Relaxed structures: P63/mmc Co(0001) on P-3m1 Ta2C(0001)

7 cells of Co(0001) on 4 of Ta2C(0001), with [1-540] along [11-20]; the film is strained by −4.9% and −4.9% in the plane and +5.4% along its normal. The learned potential PET-MAD placed the film on the substrate, for up to three pairs of terminations. DFT then relaxed up to 6 Å on each side of the interface, with the rest of the substrate held and the rest of the film rigid, and the same atoms of each slab alone.

The interface (C12Co42Ta24), relaxed in r2SCAN+rVV10:
78
Lattice="6.2052 0 0 -3.1026 5.3739 0 0 0 38.4" pbc="T T F"
Ta 1.552 0.9 6.659
Ta 4.655 0.9 6.659
Ta 0.001 3.587 6.659
Ta 3.104 3.587 6.659
C 0.005 0.004 7.926
C 3.107 0.004 7.926
C -1.547 2.691 7.926
C 1.556 2.691 7.926
Ta 0.005 1.795 9.172
Ta 3.108 1.795 9.172
Ta -1.546 4.482 9.172
Ta 1.556 4.482 9.172
Ta 1.551 0.896 11.587
Ta 4.654 0.896 11.587
Ta 0 3.583 11.587
Ta 3.103 3.583 11.587
C 0 0 12.839
C 3.103 0 12.839
C -1.551 2.687 12.839
C 1.551 2.687 12.839
Ta 0 1.791 14.092
Ta 3.103 1.791 14.092
Ta -1.551 4.478 14.092
Ta 1.551 4.478 14.092
Ta 1.551 0.897 16.53
Ta 4.654 0.897 16.516
Ta -0.002 3.583 16.516
Ta 3.103 3.582 16.515
C 4.653 2.687 17.742
C 0.001 0.01 17.759
C 1.559 2.681 17.761
C -0.009 5.371 17.76
Ta -0.016 1.819 19.023
Ta 3.13 1.792 19.024
Ta -1.57 4.455 19.02
Ta 1.549 4.48 18.978
Co 4.219 0.428 21.172
Co -1.54 2.689 21.226
Co 0.643 3.429 21.169
Co 2.931 4.206 21.169
Co 0.245 1.079 21.404
Co 2.383 1.95 21.412
Co -1.035 5.035 21.402
Co 1.568 4.479 23.203
Co 5.101 1.415 23.338
Co 3.352 2.952 23.341
Co -0.649 3.7 23.338
Co 2.911 0.65 23.429
Co 1.109 2.185 23.431
Co -2.421 5.232 23.427
Co 4.236 0.376 25.432
Co 0.231 1.154 25.448
Co 2.455 1.92 25.448
Co -1.538 2.686 25.436
Co 0.677 3.468 25.432
Co 2.881 4.215 25.431
Co -1.096 4.985 25.449
Co 2.895 0.641 27.493
Co 5.111 1.409 27.493
Co 1.122 2.176 27.493
Co 3.338 2.944 27.493
Co -0.651 3.712 27.493
Co 1.565 4.48 27.493
Co -2.424 5.247 27.493
Co 4.225 0.385 29.602
Co 0.236 1.153 29.602
Co 2.452 1.921 29.602
Co -1.537 2.688 29.602
Co 0.679 3.456 29.602
Co 2.895 4.224 29.602
Co -1.094 4.991 29.602
Co 2.895 0.641 31.712
Co 5.111 1.409 31.712
Co 1.122 2.176 31.712
Co 3.338 2.944 31.712
Co -0.651 3.712 31.712
Co 1.565 4.48 31.712
Co -2.424 5.247 31.712

The strained slab of P63/mmc Co(0001) alone (Co42), relaxed in r2SCAN+rVV10:
42
Lattice="6.2052 0 0 -3.1026 5.3739 0 0 0 24" pbc="T T F"
Co 4.214 0.373 6.891
Co 0.225 1.141 6.891
Co 2.441 1.909 6.891
Co 4.658 2.676 6.891
Co 0.669 3.444 6.891
Co 2.885 4.212 6.891
Co -1.104 4.979 6.891
Co 2.888 0.633 8.906
Co 5.104 1.401 8.906
Co 1.115 2.169 8.906
Co 3.332 2.936 8.906
Co -0.657 3.704 8.906
Co 1.559 4.472 8.906
Co -2.43 5.239 8.906
Co 4.221 0.379 10.998
Co 0.232 1.147 10.998
Co 2.448 1.914 10.998
Co -1.541 2.682 10.998
Co 0.675 3.45 10.998
Co 2.891 4.217 10.998
Co -1.098 4.985 10.998
Co 2.892 0.638 13.055
Co 5.108 1.406 13.055
Co 1.119 2.173 13.055
Co 3.336 2.941 13.055
Co -0.654 3.709 13.055
Co 1.563 4.476 13.055
Co -2.426 5.244 13.055
Co 4.222 0.382 15.164
Co 0.233 1.15 15.164
Co 2.449 1.917 15.164
Co -1.54 2.685 15.164
Co 0.676 3.453 15.164
Co 2.892 4.221 15.164
Co -1.097 4.988 15.164
Co 2.892 0.638 17.273
Co 5.108 1.406 17.273
Co 1.119 2.173 17.273
Co 3.336 2.941 17.273
Co -0.654 3.709 17.273
Co 1.563 4.476 17.273
Co -2.426 5.244 17.273
